Relaxed structures from a DFT study of the hcp Ru(0001) / Rh2Si-terminated MnP-type RhSi(101) junction

They can include metastable forms and reference structures, such as a clean host or a free molecule. Learned potentials proposed many of the starting structures, and made any amorphous part.

The stack (35 Rh, 60 Ru and 35 Si atoms), relaxed in r2SCAN under constraints:
130
Lattice="8.2821 0 0 0 9.3186 0 0 0 36" pbc="T T F"
Ru 0 1.558 6.5
Ru 2.761 1.558 6.5
Ru 5.521 1.558 6.5
Ru 1.38 3.887 6.5
Ru 4.141 3.887 6.5
Ru 6.902 3.887 6.5
Ru 0 6.217 6.5
Ru 2.761 6.217 6.5
Ru 5.521 6.217 6.5
Ru 1.38 8.547 6.5
Ru 4.141 8.547 6.5
Ru 6.902 8.547 6.5
Ru 1.38 2.325 8.622
Ru 4.141 2.325 8.622
Ru 6.902 2.325 8.622
Ru 0 4.655 8.622
Ru 2.761 4.655 8.622
Ru 5.521 4.655 8.622
Ru 1.38 6.984 8.622
Ru 4.141 6.984 8.622
Ru 6.902 6.984 8.622
Ru 0 9.314 8.622
Ru 2.761 9.314 8.622
Ru 5.521 9.314 8.622
Ru 2.759 1.559 10.726
Ru 5.53 1.559 10.739
Ru 8.274 1.559 10.737
Ru 1.379 3.892 10.741
Ru 4.151 3.892 10.739
Ru 2.761 6.224 10.724
Ru 5.529 6.214 10.734
Ru 8.276 6.218 10.735
Ru 6.909 3.883 10.764
Ru 4.151 8.547 10.751
Ru 1.371 8.552 10.75
Ru 6.9 8.552 10.752
Ru 2.761 0 12.843
Ru 2.776 4.682 12.839
Ru 6.898 7.01 12.845
Ru 5.54 0.018 12.886
Ru 8.257 0.013 12.896
Ru 1.377 2.324 12.855
Ru 4.129 2.328 12.855
Ru 6.927 2.329 12.903
Ru 5.538 4.643 12.888
Ru 0.004 4.668 12.889
Ru 1.369 6.989 12.858
Ru 4.142 6.983 12.858
Ru 2.744 1.545 14.893
Ru 5.474 1.595 14.939
Ru 1.473 3.857 14.923
Ru 5.576 6.214 14.9
Ru 2.752 6.265 14.947
Ru 8.256 6.284 14.94
Ru 1.407 8.539 14.914
Ru 0.077 1.576 14.965
Ru 4.115 3.861 14.955
Ru 4.129 8.524 14.958
Ru 6.938 3.873 15.118
Ru 6.899 8.535 15.17
Si 0.437 4.766 16.773
Si 5.234 0.051 16.938
Si 4.377 6.704 16.896
Si 0.193 9.063 16.944
Si 5.364 3.83 17.029
Rh 6.949 1.733 17.195
Rh 3.863 2.005 17.217
Rh 2.829 4.793 17.238
Rh 2.699 8.468 17.227
Rh 6.671 5.787 17.29
Si 2.34 6.643 18.638
Si 2.415 0.793 18.75
Si 2.383 3.209 18.764
Si 6.983 3.463 19.01
Si 7.001 0.454 19.172
Rh 0.552 4.978 19.175
Rh 4.675 0.203 19.307
Rh 4.682 6.593 19.318
Si 7.176 6.73 19.314
Rh 0.628 8.345 19.262
Rh 4.669 3.656 19.405
Rh 0.519 1.995 19.46
Rh 6.628 5.035 21.02
Rh 2.383 6.62 21.033
Rh 6.595 8.242 21.027
Rh 2.425 0.439 21.1
Rh 6.535 2.002 21.059
Rh 2.384 3.555 21.107
Si 4.204 1.991 21.227
Si 4.208 8.163 21.245
Si 4.226 5.09 21.266
Si 0.594 1.982 21.821
Si 0.618 5.091 21.773
Si 0.636 8.197 21.78
Si 7.029 0.432 22.83
Si 7.029 3.538 22.83
Si 7.029 6.644 22.83
Si 3.439 0.432 23.311
Si 3.439 3.538 23.311
Si 3.439 6.644 23.311
Rh 5.239 1.985 23.548
Rh 5.239 5.091 23.548
Rh 5.239 8.197 23.548
Rh 1.069 0.432 23.569
Rh 1.069 3.538 23.569
Rh 1.069 6.644 23.569
Rh 7.111 0.432 25.27
Rh 3 1.985 25.25
Rh 7.111 3.538 25.27
Rh 3 5.091 25.25
Rh 7.111 6.644 25.27
Rh 3 8.197 25.25
Si 0.63 1.985 25.508
Si 0.63 5.091 25.508
Si 0.63 8.197 25.508
Si 5.321 1.985 25.989
Si 5.321 5.091 25.989
Si 5.321 8.197 25.989
Si 3.455 0.432 27.04
Si 3.455 3.538 27.04
Si 3.455 6.644 27.04
Si 8.147 0.432 27.521
Si 8.147 3.538 27.521
Si 8.147 6.644 27.521
Rh 5.777 0.432 27.779
Rh 1.665 1.985 27.758
Rh 5.777 3.538 27.779
Rh 1.665 5.091 27.758
Rh 5.777 6.644 27.779
Rh 1.665 8.197 27.758

One of the parted halves (60 Ru atoms), relaxed in r2SCAN with the first 24 atoms held:
60
Lattice="8.2821 0 0 0 9.3186 0 0 0 36" pbc="T T F"
Ru 0 1.558 6.5
Ru 2.761 1.558 6.5
Ru 5.521 1.558 6.5
Ru 1.38 3.887 6.5
Ru 4.141 3.887 6.5
Ru 6.902 3.887 6.5
Ru 0 6.217 6.5
Ru 2.761 6.217 6.5
Ru 5.521 6.217 6.5
Ru 1.38 8.547 6.5
Ru 4.141 8.547 6.5
Ru 6.902 8.547 6.5
Ru 1.38 2.325 8.622
Ru 4.141 2.325 8.622
Ru 6.902 2.325 8.622
Ru 0 4.655 8.622
Ru 2.761 4.655 8.622
Ru 5.521 4.655 8.622
Ru 1.38 6.984 8.622
Ru 4.141 6.984 8.622
Ru 6.902 6.984 8.622
Ru 0 9.314 8.622
Ru 2.761 9.314 8.622
Ru 5.521 9.314 8.622
Ru 0.001 1.556 10.744
Ru 2.762 1.556 10.744
Ru 5.523 1.556 10.744
Ru 1.382 3.886 10.744
Ru 4.143 3.886 10.744
Ru 6.904 3.886 10.744
Ru 0.001 6.215 10.744
Ru 2.763 6.215 10.744
Ru 5.523 6.215 10.744
Ru 1.382 8.545 10.744
Ru 4.143 8.545 10.744
Ru 6.904 8.545 10.744
Ru 1.382 2.325 12.883
Ru 4.142 2.326 12.882
Ru 6.903 2.325 12.883
Ru 0.001 4.655 12.883
Ru 2.762 4.655 12.883
Ru 5.523 4.655 12.883
Ru 1.382 6.985 12.883
Ru 4.143 6.985 12.883
Ru 6.903 6.985 12.882
Ru 0.001 9.315 12.883
Ru 2.762 9.315 12.883
Ru 5.523 9.315 12.883
Ru 0.003 1.56 14.921
Ru 2.764 1.561 14.922
Ru 5.525 1.56 14.921
Ru 1.383 3.893 14.921
Ru 4.144 3.893 14.921
Ru 6.904 3.893 14.921
Ru 0.003 6.22 14.922
Ru 2.764 6.22 14.921
Ru 5.524 6.22 14.922
Ru 1.384 8.553 14.921
Ru 4.143 8.552 14.921
Ru 6.904 8.553 14.921

One of the parted halves (36 Rh and 36 Si atoms), relaxed in r2SCAN with the first 36 atoms held:
72
Lattice="8.2821 0 0 0 9.3186 0 0 0 36" pbc="T T F"
Si 7.254 0.915 22.966
Si 7.254 4.022 22.966
Si 7.254 7.128 22.966
Si 3.663 0.915 23.448
Si 3.663 4.022 23.448
Si 3.663 7.128 23.448
Rh 1.293 0.915 23.706
Rh 5.464 2.469 23.685
Rh 1.293 4.022 23.706
Rh 5.464 5.575 23.685
Rh 1.293 7.128 23.706
Rh 5.464 8.681 23.685
Rh 7.336 0.915 25.407
Rh 3.224 2.469 25.387
Rh 7.336 4.022 25.407
Rh 3.224 5.575 25.387
Rh 7.336 7.128 25.407
Rh 3.224 8.681 25.387
Si 0.854 2.469 25.644
Si 0.854 5.575 25.644
Si 0.854 8.681 25.644
Si 5.546 2.469 26.126
Si 5.546 5.575 26.126
Si 5.546 8.681 26.126
Si 3.68 0.915 27.176
Si 3.68 4.022 27.176
Si 3.68 7.128 27.176
Si 0.089 0.915 27.658
Si 0.089 4.022 27.658
Si 0.089 7.128 27.658
Rh 6.001 0.915 27.915
Rh 1.89 2.469 27.895
Rh 6.001 4.022 27.915
Rh 1.89 5.575 27.895
Rh 6.001 7.128 27.915
Rh 1.89 8.681 27.895
Rh 6.264 0.914 17.071
Rh 2.159 2.469 17.058
Rh 6.265 4.021 17.072
Rh 2.159 5.576 17.057
Rh 6.264 7.126 17.071
Rh 2.159 8.682 17.058
Si 8.058 2.466 17.225
Si 8.059 5.573 17.225
Si 8.059 8.679 17.226
Si 4.476 2.469 17.668
Si 4.477 5.575 17.668
Si 4.477 8.681 17.67
Si 2.569 0.916 18.734
Si 2.569 4.023 18.733
Si 2.57 7.128 18.733
Si 7.254 0.914 19.243
Si 7.254 4.021 19.244
Si 7.254 7.127 19.243
Rh 4.875 0.917 19.517
Rh 0.761 2.467 19.489
Rh 4.875 4.023 19.516
Rh 0.761 5.573 19.489
Rh 4.875 7.129 19.517
Rh 0.761 8.68 19.49
Rh 2.626 0.916 21.193
Rh 6.803 2.469 21.186
Rh 2.626 4.022 21.193
Rh 6.803 5.575 21.186
Rh 2.627 7.128 21.193
Rh 6.803 8.682 21.187
Si 4.427 2.469 21.436
Si 4.427 5.575 21.436
Si 4.427 8.682 21.436
Si 0.844 2.469 21.923
Si 0.844 5.574 21.923
Si 0.844 8.681 21.923
